Relaxed point defects in Mg2Cd3Se5 (I-4m2)

Each is one defect in a periodic cell, named by the atoms that it adds and removes. Nearby atoms may have rearranged, and its site needn't be the most stable one. Unless it was free, the lattice is the bulk crystal's, which may come from another functional.

Na in place of one Cd atom (Cd14Mg10NaSe25, charge +1), relaxed in r2SCAN+rVV10:
50
Lattice="8.5453 4.2727 0 4.2727 -8.5453 0 2.1363 2.1363 -15.013" pbc="T T T"
Cd 6.438 -6.396 -14.984
Cd 10.656 2.204 -15.004
Se 10.684 -4.296 -13.603
Se 6.447 -0.065 -13.537
Se 10.64 0.045 -13.52
Se 6.449 -4.269 -13.436
Se 10.652 4.301 -13.419
Mg 12.783 -0.059 -12.177
Mg 4.316 0.048 -12.166
Mg 8.639 -4.29 -12.106
Mg 8.538 -0.01 -12.098
Mg 8.461 4.282 -12.102
Se 12.521 -2.133 -10.785
Se 4.553 2.125 -10.777
Se 4.275 -2.145 -10.74
Se 8.561 -2.148 -10.621
Se 8.523 2.133 -10.63
Na 6.399 -6.308 -9.757
Cd 6.392 -1.714 -9.35
Cd 10.694 1.698 -9.361
Cd 10.663 -2.156 -8.986
Cd 6.424 2.161 -8.993
Se 10.687 -4.273 -7.43
Se 6.354 -0.005 -7.44
Se 10.732 0.007 -7.433
Se 2.099 0.948 -7.25
Se 6.446 -5.176 -7.212
Cd 8.539 0.004 -5.94
Cd 4.287 -4.403 -5.797
Cd 8.631 -4.43 -5.789
Cd 4.24 0.141 -5.824
Cd 8.483 4.439 -5.802
Se 8.497 -2.166 -4.457
Se 4.268 -2.125 -4.498
Se 8.602 2.176 -4.46
Se 4.175 -6.39 -4.127
Se 4.377 2.113 -4.133
Mg 2.167 -2.152 -3.007
Mg 6.379 -2.126 -3.02
Mg 6.417 -6.429 -2.873
Mg 10.52 -2.127 -2.87
Mg 6.574 2.164 -2.874
Se 6.401 -4.239 -1.601
Se 2.13 -0.059 -1.564
Se 6.448 -0.023 -1.597
Se 10.64 0.037 -1.551
Se 10.702 -4.252 -1.502
Cd 4.273 -4.335 -0.063
Cd 4.296 -0.057 -0.067
Cd 8.52 -4.248 -0.032

Na in place of one Cd atom (Cd29Mg20NaSe50, charge -1), relaxed in r2SCAN+rVV10:
100
Lattice="12.818 -4.2727 0 -4.2727 -12.818 0 2.1363 2.1363 -15.013" pbc="T T T"
Cd 10.683 -2.139 -15.001
Cd 2.137 2.135 -15.003
Se 6.392 -12.801 -13.477
Se 10.683 -12.815 -13.456
Se 10.682 -8.553 -13.459
Se 2.158 -8.53 -13.482
Se 6.416 -8.543 -13.454
Se 2.133 -4.275 -13.461
Se 6.4 -4.276 -13.452
Se 10.658 -4.294 -13.474
Se 2.135 -0.006 -13.455
Se 6.424 -0.014 -13.479
Mg 4.271 -12.816 -12.038
Mg 8.526 -12.832 -12.045
Mg 0.024 -8.563 -12.047
Mg 4.276 -8.553 -12.038
Mg 8.551 -8.546 -12.031
Mg -0.001 -4.273 -12.032
Mg 4.264 -4.272 -12.032
Mg 8.539 -4.264 -12.035
Mg 12.796 -4.255 -12.045
Mg 4.292 0.017 -12.044
Se 8.479 -14.953 -10.702
Se 0.062 -10.681 -10.7
Se 4.303 -10.683 -10.621
Se 8.565 -10.681 -10.629
Se -0.007 -6.413 -10.632
Se 4.27 -6.415 -10.623
Se 8.546 -6.403 -10.623
Se 12.822 -6.406 -10.632
Se 4.25 -2.137 -10.63
Se 8.512 -2.133 -10.622
Na -2.141 -10.687 -9.09
Cd 2.116 -10.692 -9.106
Cd 6.436 -10.7 -9.062
Cd 2.121 -6.445 -9.063
Cd 6.407 -6.409 -9.061
Cd 10.694 -6.375 -9.063
Cd 6.379 -2.121 -9.062
Cd 10.699 -2.129 -9.106
Cd 10.688 -10.693 -9.024
Cd 2.127 -2.128 -9.026
Se 2.128 -12.812 -7.503
Se 6.41 -12.827 -7.503
Se 10.676 -12.773 -7.465
Se 2.134 -8.572 -7.506
Se 6.415 -8.549 -7.514
Se 10.684 -8.51 -7.516
Se 2.13 -4.31 -7.516
Se 6.4 -4.27 -7.512
Se 10.678 -4.248 -7.505
Se 2.131 -0.052 -7.463
Cd -0.027 -12.844 -5.956
Cd 4.269 -12.823 -5.971
Cd 8.564 -12.798 -5.953
Cd 4.269 -8.551 -5.97
Cd -0.026 -8.526 -5.959
Cd 8.555 -8.547 -5.963
Cd -0.002 -4.272 -5.958
Cd 4.259 -4.27 -5.962
Cd 8.544 -4.269 -5.967
Cd 12.835 -4.297 -5.955
Se 8.535 -14.957 -4.397
Se 0.002 -10.683 -4.401
Se 4.269 -10.686 -4.401
Se 8.529 -10.661 -4.375
Se 0.014 -6.394 -4.376
Se 4.278 -6.414 -4.404
Se 8.544 -6.406 -4.4
Se -0.016 -2.154 -4.369
Se 4.284 -2.159 -4.371
Se 8.546 -2.137 -4.394
Mg 6.411 -14.956 -2.981
Mg -2.139 -10.684 -2.998
Mg 2.129 -10.679 -2.993
Mg 6.396 -10.678 -2.98
Mg 10.682 -10.679 -2.991
Mg 2.148 -6.4 -2.982
Mg 6.41 -6.41 -2.989
Mg 10.671 -6.411 -2.969
Mg 2.134 -2.136 -2.982
Mg 6.417 -2.141 -2.973
Se -2.142 -12.815 -1.568
Se 2.128 -12.811 -1.575
Se 6.405 -12.815 -1.568
Se 10.676 -8.551 -1.562
Se -2.141 -8.544 -1.579
Se 2.143 -8.541 -1.577
Se 6.394 -8.543 -1.57
Se 2.138 -4.272 -1.561
Se 6.42 -4.283 -1.568
Se 10.679 -4.272 -1.558
Cd -0.007 -12.819 -0.002
Cd 4.261 -12.808 -0.014
Cd 8.545 -12.827 -0.007
Cd 8.534 -8.56 -0.013
Cd 0 -8.537 -0.023
Cd 4.266 -8.545 0.002
Cd -0.003 -4.268 -0.002
Cd 4.28 -4.283 -0.012

Cu in place of one Mg atom (Cd15CuMg9Se25, charge -1), relaxed in r2SCAN+rVV10:
50
Lattice="8.5453 4.2727 0 4.2727 -8.5453 0 2.1363 2.1363 -15.013" pbc="T T T"
Se 6.41 -4.276 -13.469
Se 10.685 -4.278 -13.469
Se 6.411 -0.004 -13.475
Se 10.681 -0.011 -13.47
Se 10.688 4.279 -13.468
Mg 8.547 -4.275 -12.057
Mg 4.281 -0.003 -12.054
Mg 8.543 0.004 -12.057
Mg 12.821 -0.006 -12.058
Mg 8.547 4.276 -12.057
Se 4.273 -2.141 -10.626
Se 8.544 -2.135 -10.625
Se 12.818 -2.138 -10.619
Se 4.276 2.135 -10.621
Se 8.551 2.138 -10.624
Cd 6.412 -6.411 -9.04
Cd 6.408 -2.142 -9.046
Cd 10.677 -2.139 -9.045
Cd 6.417 2.143 -9.046
Cd 10.688 2.137 -9.044
Se 6.407 -4.272 -7.493
Se 10.682 -4.271 -7.489
Se 2.135 -0.003 -7.493
Se 6.398 0.001 -7.499
Se 10.694 -0.001 -7.494
Cd 4.279 -4.328 -5.888
Cd 8.542 -4.333 -5.902
Cd 8.544 0.002 -5.939
Cd 4.266 0.062 -5.895
Cd 8.547 4.337 -5.898
Se 4.275 -2.132 -4.399
Se 8.564 -2.141 -4.392
Se 8.53 2.144 -4.391
Se 4.38 -6.409 -4.309
Se 4.168 2.139 -4.312
Cu 6.412 -6.399 -2.967
Mg 6.414 -2.182 -2.964
Mg 2.136 -2.081 -2.964
Mg 10.735 -2.134 -2.997
Mg 6.357 2.139 -2.998
Se 6.411 -4.365 -1.643
Se 10.683 -4.271 -1.559
Se 6.404 -0.012 -1.572
Se 10.688 0.017 -1.573
Se 2.139 0.102 -1.646
Cd 4.332 -4.282 -0.06
Cd 8.491 -4.285 -0.063
Cd 0.06 0.002 -0.066
Cd 4.216 -0.003 -0.059
Cd 8.547 -0.002 -0.024

Cu in place of one Mg atom (Cd15CuMg9Se25, charge +1, atomic moments summing to 1.5 μB), relaxed in r2SCAN+rVV10:
50
Lattice="8.5453 4.2727 0 4.2727 -8.5453 0 2.1363 2.1363 -15.013" pbc="T T T"
Cd 10.687 2.136 -15.005
Se 6.405 -4.267 -13.455
Se 10.679 -4.276 -13.461
Se 6.413 -0.003 -13.513
Se 10.658 -0.031 -13.495
Se 10.703 4.309 -13.499
Mg 4.286 -0.005 -12.055
Mg 8.562 4.28 -12.059
Mg 8.545 -4.269 -12.029
Mg 8.533 -0.004 -12.047
Mg 12.792 -0.019 -12.048
Se 4.266 -2.144 -10.625
Se 8.534 -2.129 -10.599
Se 12.805 -2.146 -10.608
Se 4.296 2.131 -10.618
Se 8.561 2.142 -10.622
Cd 6.419 -6.413 -9.08
Cd 6.431 2.155 -9.051
Cd 10.67 -2.155 -9.039
Cd 6.392 -2.134 -9.045
Cd 10.691 2.123 -9.047
Se 6.417 -4.29 -7.493
Se 2.13 0.009 -7.493
Se 6.391 0.018 -7.482
Se 10.694 -0.016 -7.476
Se 10.685 -4.278 -7.44
Cd 8.54 0.002 -5.956
Cd 4.29 -4.281 -5.935
Cd 8.522 -4.301 -5.912
Cd 4.253 0.017 -5.935
Cd 8.57 4.3 -5.91
Se 4.275 -2.132 -4.394
Se 8.567 -2.142 -4.393
Se 8.528 2.143 -4.388
Se 4.364 -6.387 -4.284
Se 4.191 2.116 -4.273
Cu 6.41 -6.403 -3.038
Mg 6.42 -2.181 -3
Mg 2.132 -2.082 -2.998
Mg 10.691 -2.102 -2.959
Mg 6.41 2.109 -2.946
Se 6.402 -4.418 -1.664
Se 2.153 0.156 -1.665
Se 10.685 -4.266 -1.582
Se 6.421 -0.054 -1.569
Se 10.679 0.058 -1.572
Cd 4.292 -8.499 -0.049
Cd 4.281 -4.3 -0.038
Cd 8.533 -4.313 -0.049
Cd 4.272 0.021 -0.037

Cu in place of one Mg atom (Cd15CuMg9Se25, charge +3, atomic moments summing to 1.4 μB), relaxed in r2SCAN+rVV10:
50
Lattice="8.5453 4.2727 0 4.2727 -8.5453 0 2.1363 2.1363 -15.013" pbc="T T T"
Cd 10.676 -2.108 -15.006
Cd 10.798 2.085 -14.948
Cd 6.626 2.208 -14.919
Cd 14.495 -2.069 -14.651
Se 6.413 0.03 -13.5
Se 10.703 4.26 -13.452
Se 10.709 -4.221 -13.439
Se 6.431 -4.148 -13.429
Se 10.727 -0.019 -13.411
Mg 8.576 -4.245 -12.009
Mg 4.301 0.033 -12.037
Mg 8.553 -0.004 -12.044
Mg 12.845 0.058 -11.965
Mg 8.564 4.25 -11.989
Se 4.226 -2.07 -10.592
Se 8.518 -2.112 -10.599
Se 12.842 -2.125 -10.635
Se 8.53 2.116 -10.6
Se 4.283 2.158 -10.634
Cd 6.434 -6.469 -9.111
Cd 6.366 -2.088 -9.08
Cd 10.698 -2.125 -9.127
Cd 6.389 2.099 -9.08
Cd 10.649 2.112 -9.044
Se 6.345 -4.303 -7.585
Se 10.71 -4.278 -7.549
Se 2.066 -0.001 -7.487
Se 6.37 0.022 -7.453
Se 10.616 -0.031 -7.5
Cd 8.511 -3.8 -6.326
Cd 4.235 -4.354 -6.043
Cd 4.204 -0.186 -6.032
Cd 8.511 0.037 -5.925
Cd 8.502 4.272 -5.939
Se 4.26 -6.409 -4.363
Se 4.3 -2.276 -4.446
Se 8.556 -2.131 -4.377
Se 8.415 2.174 -4.361
Se 3.999 1.542 -3.815
Mg 2.115 -2.143 -3.174
Cu 6.123 -6.137 -3.035
Mg 6.407 -2.212 -3.011
Mg 10.673 -2.059 -2.948
Mg 6.448 2.044 -2.738
Se 2.765 0.324 -2.153
Se 6.434 -4.337 -1.582
Se 10.674 -4.236 -1.588
Se 10.698 0.12 -1.601
Se 6.551 -0.152 -1.502
Cd 4.274 -4.219 -0.064

Cu in place of one Mg atom (Cd15CuMg9Se25, atomic moments summing to 0.8 μB), relaxed in r2SCAN+rVV10:
50
Lattice="8.5453 4.2727 0 4.2727 -8.5453 0 2.1363 2.1363 -15.013" pbc="T T T"
Cd 10.683 2.133 -15.006
Se 6.415 -4.271 -13.473
Se 10.673 -4.279 -13.476
Se 6.413 -0.007 -13.517
Se 10.664 -0.032 -13.483
Se 10.697 4.299 -13.482
Mg 4.29 -0.006 -12.059
Mg 8.531 0.002 -12.053
Mg 12.81 -0.013 -12.06
Mg 8.55 4.278 -12.063
Mg 8.545 -4.269 -12.039
Se 4.273 -2.143 -10.629
Se 8.534 -2.129 -10.608
Se 12.811 -2.141 -10.618
Se 4.291 2.132 -10.623
Se 8.557 2.142 -10.622
Cd 6.416 -6.411 -9.064
Cd 6.396 -2.135 -9.033
Cd 10.674 -2.146 -9.04
Cd 10.693 2.133 -9.04
Cd 6.424 2.151 -9.043
Se 6.416 -4.284 -7.49
Se 10.685 -4.272 -7.454
Se 2.132 0.009 -7.49
Se 6.379 0.017 -7.48
Se 10.71 -0.009 -7.481
Cd 8.545 0.002 -5.963
Cd 4.298 -4.304 -5.899
Cd 8.531 -4.315 -5.896
Cd 4.245 0.041 -5.896
Cd 8.563 4.316 -5.894
Se 4.273 -2.132 -4.392
Se 8.569 -2.132 -4.403
Se 8.528 2.135 -4.399
Se 4.357 -6.4 -4.27
Se 4.197 2.137 -4.262
Cu 6.41 -6.405 -2.978
Mg 2.127 -2.123 -2.991
Mg 6.424 -2.142 -2.999
Mg 10.694 -2.126 -2.968
Mg 6.406 2.129 -2.96
Se 6.412 -4.351 -1.697
Se 2.137 0.084 -1.689
Se 10.684 -4.27 -1.564
Se 6.418 -0.02 -1.562
Se 10.676 0.019 -1.564
Cd 4.31 -4.299 -0.068
Cd 8.508 -4.3 -0.065
Cd 0.04 0.021 -0.062
Cd 4.237 0.013 -0.064

Cu in place of one Mg atom (Cd15CuMg9Se25, charge +2, atomic moments summing to 2.2 μB), relaxed in r2SCAN+rVV10:
50
Lattice="8.5453 4.2727 0 4.2727 -8.5453 0 2.1363 2.1363 -15.013" pbc="T T T"
Se 6.419 -4.268 -13.455
Se 10.68 -4.278 -13.46
Se 6.413 0 -13.515
Se 10.666 -0.017 -13.495
Se 10.7 4.293 -13.496
Mg 4.288 -0.004 -12.055
Mg 8.539 0.003 -12.052
Mg 8.565 4.278 -12.051
Mg 8.552 -4.267 -12.017
Mg 12.799 -0.011 -12.048
Se 4.27 -2.139 -10.623
Se 8.536 -2.121 -10.598
Se 12.802 -2.142 -10.608
Se 4.295 2.128 -10.615
Se 8.56 2.138 -10.613
Cd 6.417 -6.414 -9.088
Cd 6.394 -2.12 -9.05
Cd 10.698 2.115 -9.053
Cd 6.429 2.155 -9.054
Cd 10.67 -2.147 -9.043
Se 6.417 -4.283 -7.512
Se 2.12 0.001 -7.507
Se 6.387 0.023 -7.477
Se 10.7 -0.018 -7.469
Se 10.676 -4.276 -7.445
Cd 4.24 0 -5.952
Cd 8.541 0.001 -5.957
Cd 4.308 -4.269 -5.942
Cd 8.513 -4.279 -5.926
Cd 8.568 4.276 -5.926
Se 4.274 -2.134 -4.39
Se 8.599 -2.141 -4.391
Se 8.493 2.139 -4.386
Se 4.429 -6.403 -4.315
Se 4.117 2.124 -4.309
Cu 6.409 -6.4 -2.96
Mg 6.435 -2.17 -3.009
Mg 2.114 -2.102 -3.01
Mg 10.732 -2.106 -2.951
Mg 6.363 2.106 -2.949
Se 6.425 -4.401 -1.654
Se 2.128 0.136 -1.662
Se 10.688 -4.273 -1.584
Se 6.402 -0.049 -1.572
Se 10.692 0.048 -1.573
Cd 4.276 -8.512 -0.019
Cd 4.28 -4.297 -0.026
Cd 8.554 -4.302 -0.021
Cd 4.271 0.025 -0.027
Cd 8.548 0.002 -0.009

Ge in place of one Se atom (Cd15GeMg10Se24, charge +2), relaxed in r2SCAN+rVV10:
50
Lattice="8.5453 4.2727 0 4.2727 -8.5453 0 2.1363 2.1363 -15.013" pbc="T T T"
Cd 14.911 -2.064 -15.004
Cd 10.718 -2.042 -14.984
Cd 6.345 2.185 -15.003
Cd 10.737 2.242 -14.987
Cd 6.374 -2.021 -14.894
Se 6.391 -4.215 -13.451
Se 10.777 -4.205 -13.497
Se 10.8 0.105 -13.47
Se 6.305 0.133 -13.367
Se 10.658 4.368 -13.435
Mg 8.608 -4.065 -12.22
Mg 8.586 0.282 -12.239
Mg 12.866 0.048 -11.961
Mg 4.165 0.138 -11.965
Mg 8.564 4.424 -11.998
Se 8.697 -1.867 -10.938
Se 4.311 -2.041 -10.601
Se 8.532 2.262 -10.622
Se 4.175 2.458 -10.613
Se 12.95 -2.08 -10.441
Cd 6.636 -2.284 -9.359
Cd 10.633 -2.248 -9.243
Cd 6.381 1.925 -9.197
Cd 10.688 1.895 -9.203
Ge 7.576 -4.647 -8.605
Cd 6.166 -6.746 -8.473
Se 9.935 -4.387 -7.752
Se 6.379 -0.193 -7.654
Se 10.66 -0.175 -7.577
Se 2.007 -0.466 -7.336
Cd 4.302 -0.059 -6.065
Cd 8.474 -0.011 -6.099
Cd 3.808 -4.213 -5.682
Cd 8.753 4.177 -5.528
Cd 8.884 -4.3 -5.359
Se 4.242 -6.387 -4.336
Se 4.296 -2.092 -4.349
Se 8.527 -2.013 -4.321
Se 4.226 1.957 -4.325
Se 8.461 1.953 -4.31
Mg 6.385 -6.348 -2.853
Mg 6.405 -2.151 -2.863
Mg 2.121 -2.108 -2.926
Mg 10.648 -2.087 -2.844
Mg 6.348 2.036 -2.838
Se 10.667 -4.285 -1.601
Se 2.083 0.027 -1.559
Se 6.389 -4.245 -1.454
Se 10.724 0.066 -1.529
Se 6.405 -0.054 -1.444

Ge in place of one Se atom (Cd15GeMg10Se24, charge +4), loosely relaxed in r2SCAN+rVV10:
50
Lattice="8.5453 4.2727 0 4.2727 -8.5453 0 2.1363 2.1363 -15.013" pbc="T T T"
Cd 6.416 -2.084 -14.997
Cd 10.525 -2.07 -14.962
Cd 10.842 2.217 -14.897
Mg 4.273 2.256 -13.6
Se 6.248 0.168 -13.463
Se 6.635 -4.274 -13.366
Se 10.49 -4.312 -13.396
Se 10.743 0.029 -13.371
Se 10.761 4.448 -13.366
Mg 8.51 0.49 -12.344
Mg 12.907 0.002 -11.968
Mg 8.514 4.339 -11.989
Mg 4.267 -0.126 -11.776
Ge 8.586 -3.814 -11.705
Se 4.254 2.335 -10.761
Se 12.726 -2.104 -10.603
Se 8.578 2.228 -10.588
Se 4.397 -2.214 -10.483
Cd 6.354 -6.33 -9.094
Cd 6.408 2.258 -9.109
Cd 10.709 2.194 -9.01
Cd 11.098 -2.043 -8.574
Cd 6.041 -2.074 -8.453
Se 2.173 0.099 -7.564
Se 6.406 0.223 -7.451
Se 6.417 -4.343 -7.386
Se 10.646 -4.283 -7.443
Se 10.695 0.16 -7.373
Cd 8.605 4.319 -5.968
Cd 4.225 0.124 -5.905
Cd 8.529 0.119 -5.855
Cd 4.28 -4.206 -5.756
Cd 8.552 -4.241 -5.822
Se 8.539 -2.051 -4.406
Se 4.26 -6.413 -4.339
Se 4.278 -1.995 -4.327
Se 4.221 2.176 -4.283
Se 8.606 2.264 -4.335
Mg 6.442 -2.056 -2.992
Mg 10.649 -2.034 -2.996
Mg 6.427 2.223 -3.047
Mg 6.357 -6.324 -2.906
Mg 2.164 -2.064 -2.903
Se 10.43 -4.205 -1.602
Se 6.679 0.11 -1.585
Se 6.35 -4.165 -1.53
Se 10.729 0.054 -1.504
Se 2.085 0.087 -1.339
Cd 4.532 0.024 -0.318
Cd 12.473 -4.285 -0.172

Ge in place of one Se atom (Cd15GeMg10Se24, charge -2), relaxed in r2SCAN+rVV10:
50
Lattice="8.5453 4.2727 0 4.2727 -8.5453 0 2.1363 2.1363 -15.013" pbc="T T T"
Cd 6.444 -2.153 -14.922
Cd 10.641 -2.129 -14.908
Se 6.393 -4.349 -13.483
Se 10.722 -4.341 -13.499
Se 6.392 0.046 -13.49
Se 10.713 0.077 -13.481
Se 10.691 4.277 -13.454
Mg 8.563 -4.38 -12.009
Mg 4.292 -0.099 -12.008
Mg 12.827 0.004 -11.996
Mg 8.554 0.101 -11.997
Mg 8.544 4.371 -12.012
Ge 8.539 -2.143 -10.909
Se 4.236 -2.174 -10.553
Se 12.852 -2.096 -10.56
Se 4.301 2.013 -10.594
Se 8.518 2.261 -10.593
Cd 6.681 -2.171 -9.239
Cd 10.409 -2.099 -9.246
Cd 6.439 -6.372 -9.034
Cd 6.408 2.141 -8.987
Cd 10.649 2.101 -9.032
Se 6.382 -4.246 -7.465
Se 10.711 -4.223 -7.492
Se 2.13 0.001 -7.478
Se 6.376 -0.04 -7.492
Se 10.694 -0.026 -7.466
Cd 8.558 -4.279 -6.008
Cd 4.276 0.015 -5.953
Cd 8.524 0 -5.999
Cd 4.264 -4.275 -5.934
Cd 8.534 4.257 -5.945
Se 4.259 -6.421 -4.356
Se 4.29 -2.122 -4.364
Se 8.555 -2.142 -4.398
Se 8.549 2.116 -4.368
Se 4.252 2.153 -4.375
Mg 6.395 -6.388 -2.966
Mg 2.15 -2.141 -2.982
Mg 6.436 -2.149 -2.98
Mg 10.666 -2.141 -2.961
Mg 6.397 2.142 -2.993
Se 10.613 -4.287 -1.561
Se 2.109 0.004 -1.593
Se 6.446 -0.001 -1.598
Se 10.742 0.007 -1.564
Se 6.411 -4.266 -1.536
Cd 4.28 -0.017 -0.069
Cd 8.588 0.035 -0.027
Cd 8.501 4.245 -0.035

Ge in place of one Se atom (Cd15GeMg10Se24, charge +3, atomic moments summing to 0.4 μB), loosely relaxed in r2SCAN+rVV10:
50
Lattice="8.5453 4.2727 0 4.2727 -8.5453 0 2.1363 2.1363 -15.013" pbc="T T T"
Cd 10.823 2.284 -14.872
Se 10.472 -4.152 -13.387
Se 6.643 -4.132 -13.368
Se 10.815 0.088 -13.397
Se 6.211 0.188 -13.425
Mg 4.286 2.488 -13.328
Se 10.71 4.456 -13.314
Mg 8.527 -0.037 -12.293
Mg 12.944 -0.042 -11.961
Mg 8.459 4.213 -11.974
Ge 8.561 -3.123 -11.939
Mg 4.234 -0.111 -11.703
Se 8.563 1.993 -10.709
Se 4.254 2.243 -10.72
Se 12.737 -2.182 -10.613
Se 4.363 -2.26 -10.475
Cd 6.414 2.174 -9.204
Cd 6.41 -6.407 -9.14
Cd 10.623 2.137 -9.067
Cd 11.133 -2.104 -8.573
Cd 6.008 -2.112 -8.464
Se 2.143 0.028 -7.572
Se 10.668 -4.365 -7.478
Se 6.42 0.182 -7.45
Se 6.412 -4.391 -7.41
Se 10.703 0.113 -7.387
Cd 8.59 4.291 -5.961
Cd 8.561 -4.257 -5.871
Cd 4.219 0.112 -5.936
Cd 8.544 0.084 -5.858
Cd 4.296 -4.208 -5.773
Se 8.548 -2.086 -4.399
Se 4.28 -6.415 -4.349
Se 4.278 -1.996 -4.335
Se 4.222 2.17 -4.3
Se 8.595 2.234 -4.329
Mg 6.441 -2.021 -2.981
Mg 10.672 -2.008 -2.999
Mg 6.415 2.229 -3.025
Mg 6.369 -6.3 -2.888
Mg 2.161 -1.997 -2.897
Se 10.53 -4.174 -1.604
Se 6.351 -4.128 -1.526
Se 6.625 0.13 -1.541
Se 10.681 0.102 -1.542
Se 2.108 0.133 -1.311
Cd 4.508 0.025 -0.187
Cd 12.552 -4.299 -0.109
Cd 4.228 -4.117 -0.012
Cd 8.453 -4.109 0

Ge in place of one Se atom (Cd15GeMg10Se24, charge +1, atomic moments summing to 0.5 μB), relaxed in r2SCAN+rVV10:
50
Lattice="8.5453 4.2727 0 4.2727 -8.5453 0 2.1363 2.1363 -15.013" pbc="T T T"
Cd 10.642 -2.13 -14.987
Cd 10.579 2.006 -14.941
Se 10.696 -4.298 -13.47
Se 6.408 -0.066 -13.476
Se 10.59 4.245 -13.535
Se 6.399 -4.301 -13.41
Se 10.533 -0.105 -13.291
Mg 4.191 -0.144 -12.213
Mg 8.584 -4.625 -12.136
Mg 12.776 -0.051 -12.034
Mg 8.534 4.219 -12.027
Mg 8.37 -0.103 -11.842
Se 4.164 -2.161 -10.682
Se 4.401 1.869 -10.672
Se 12.884 -2.173 -10.622
Se 8.544 2.11 -10.578
Ge 8.474 -2.818 -10.044
Cd 6.396 -1.311 -9.61
Cd 6.556 -6.273 -9.169
Cd 6.438 2.25 -9.002
Cd 10.682 2.323 -9.04
Cd 10.899 -2.187 -8.945
Se 6.975 -3.814 -8.236
Se 10.653 0.077 -7.591
Se 2.136 0.188 -7.524
Se 10.855 -4.267 -7.374
Se 6.339 0.128 -7.434
Cd 8.557 -4.198 -6.091
Cd 8.517 0.017 -5.981
Cd 4.2 0.076 -5.921
Cd 8.685 4.244 -5.828
Cd 3.846 -4.217 -5.694
Se 8.527 -2.126 -4.445
Se 4.232 2.257 -4.448
Se 4.272 -6.382 -4.347
Se 4.224 -2.058 -4.343
Se 8.57 2.101 -4.338
Mg 10.627 -2.15 -2.961
Mg 6.418 -2.136 -2.992
Mg 6.37 2.16 -3
Mg 6.434 -6.367 -2.95
Mg 2.102 -2.146 -2.843
Se 10.625 -4.27 -1.554
Se 6.395 -4.246 -1.555
Se 6.393 0.001 -1.6
Se 10.612 -0.056 -1.486
Se 2.126 0.04 -1.529
Cd 4.265 -4.338 -0.017
Cd 12.768 -4.264 -0.027
Cd 4.298 -0.042 -0.008

Ge in place of one Se atom (Cd30GeMg20Se49, atomic moments summing to 1.1 μB), relaxed in r2SCAN+rVV10:
100
Lattice="12.818 -4.2727 0 -4.2727 -12.818 0 2.1363 2.1363 -15.013" pbc="T T T"
Cd 2.146 -6.412 -15.01
Cd 6.397 -6.399 -15.007
Cd 2.144 -2.131 -15.01
Se 6.37 -12.822 -13.474
Se 10.672 -12.826 -13.459
Se 2.164 -8.561 -13.47
Se 6.388 -8.542 -13.464
Se 10.673 -8.544 -13.452
Se 2.153 -4.27 -13.46
Se 10.653 -4.275 -13.456
Se 6.421 -0.018 -13.451
Se 6.403 -4.273 -13.435
Se 2.131 -0.005 -13.437
Mg 8.512 -12.817 -12.08
Mg 0.018 -8.552 -12.08
Mg 8.524 -8.522 -12.056
Mg 0.009 -4.254 -12.061
Mg 12.794 -4.295 -12.056
Mg 4.265 -12.811 -12.011
Mg 4.275 -8.559 -12.013
Mg 4.269 -4.286 -12.013
Mg 8.537 -4.261 -12.013
Mg 4.283 -0.025 -12.049
Se 8.479 -14.96 -10.681
Se 0.049 -10.69 -10.672
Se 8.474 -10.674 -10.682
Se 0.049 -6.405 -10.686
Se 4.265 -10.684 -10.57
Se 4.254 -6.426 -10.591
Se 8.532 -6.408 -10.612
Se 12.811 -6.412 -10.617
Se 4.273 -2.142 -10.608
Se 8.552 -2.124 -10.589
Cd 10.671 -10.791 -9.227
Cd -2.15 -10.589 -9.22
Cd 10.672 -6.45 -9.053
Cd 2.131 -2.105 -9.053
Cd 2.119 -10.655 -9.017
Cd 6.411 -10.715 -9.018
Cd 2.116 -6.432 -9.024
Cd 6.399 -6.422 -9.046
Cd 6.407 -2.13 -9.044
Cd 10.684 -2.123 -9.02
Se 10.663 -8.654 -7.569
Se 2.139 0.098 -7.565
Se 2.161 -12.814 -7.493
Ge 10.677 -12.815 -7.533
Se 6.371 -8.557 -7.495
Se 2.12 -4.255 -7.516
Se 6.403 -4.277 -7.506
Se 10.683 -4.301 -7.514
Se 6.52 -12.831 -7.441
Se 2.011 -8.541 -7.44
Cd -0.016 -12.81 -5.985
Cd 4.316 -12.823 -5.962
Cd 8.548 -8.563 -5.987
Cd 4.215 -8.55 -5.964
Cd -0.037 -4.288 -5.989
Cd 4.257 -4.276 -5.965
Cd 8.547 -4.281 -5.963
Cd 12.839 -4.271 -5.985
Cd 8.679 -12.828 -5.799
Cd -0.154 -8.553 -5.8
Se 4.268 -10.686 -4.4
Se 4.267 -6.411 -4.406
Se 8.55 -6.428 -4.419
Se -0.006 -2.144 -4.433
Se 4.256 -2.13 -4.422
Se 8.541 -2.146 -4.403
Se 8.54 -15.016 -4.332
Se -0.003 -10.739 -4.332
Se 8.541 -10.637 -4.335
Se -0.002 -6.36 -4.337
Mg 6.384 -14.966 -2.96
Mg 2.15 -10.693 -2.962
Mg 6.386 -10.671 -2.963
Mg 2.152 -6.4 -2.965
Mg 6.41 -6.417 -3
Mg 10.683 -6.409 -2.995
Mg 2.125 -2.147 -2.997
Mg 6.395 -2.141 -3.001
Mg -2.139 -10.713 -2.926
Mg 10.679 -10.656 -2.93
Se 2.135 -12.836 -1.568
Se 6.4 -12.817 -1.562
Se -2.138 -8.546 -1.552
Se 2.135 -8.545 -1.568
Se 6.391 -8.534 -1.556
Se 2.142 -4.266 -1.556
Se 6.395 -4.28 -1.587
Se 10.663 -4.288 -1.556
Se -2.143 -12.858 -1.537
Se 10.678 -8.515 -1.534
Cd 0.008 -12.842 -0.001
Cd 4.26 -12.817 -0.005
Cd 8.534 -12.817 0.001
Cd 8.527 -8.542 0.001
Cd 4.278 -4.283 0
Cd 8.519 -4.282 -0.011
Cd 12.802 -4.291 0.001
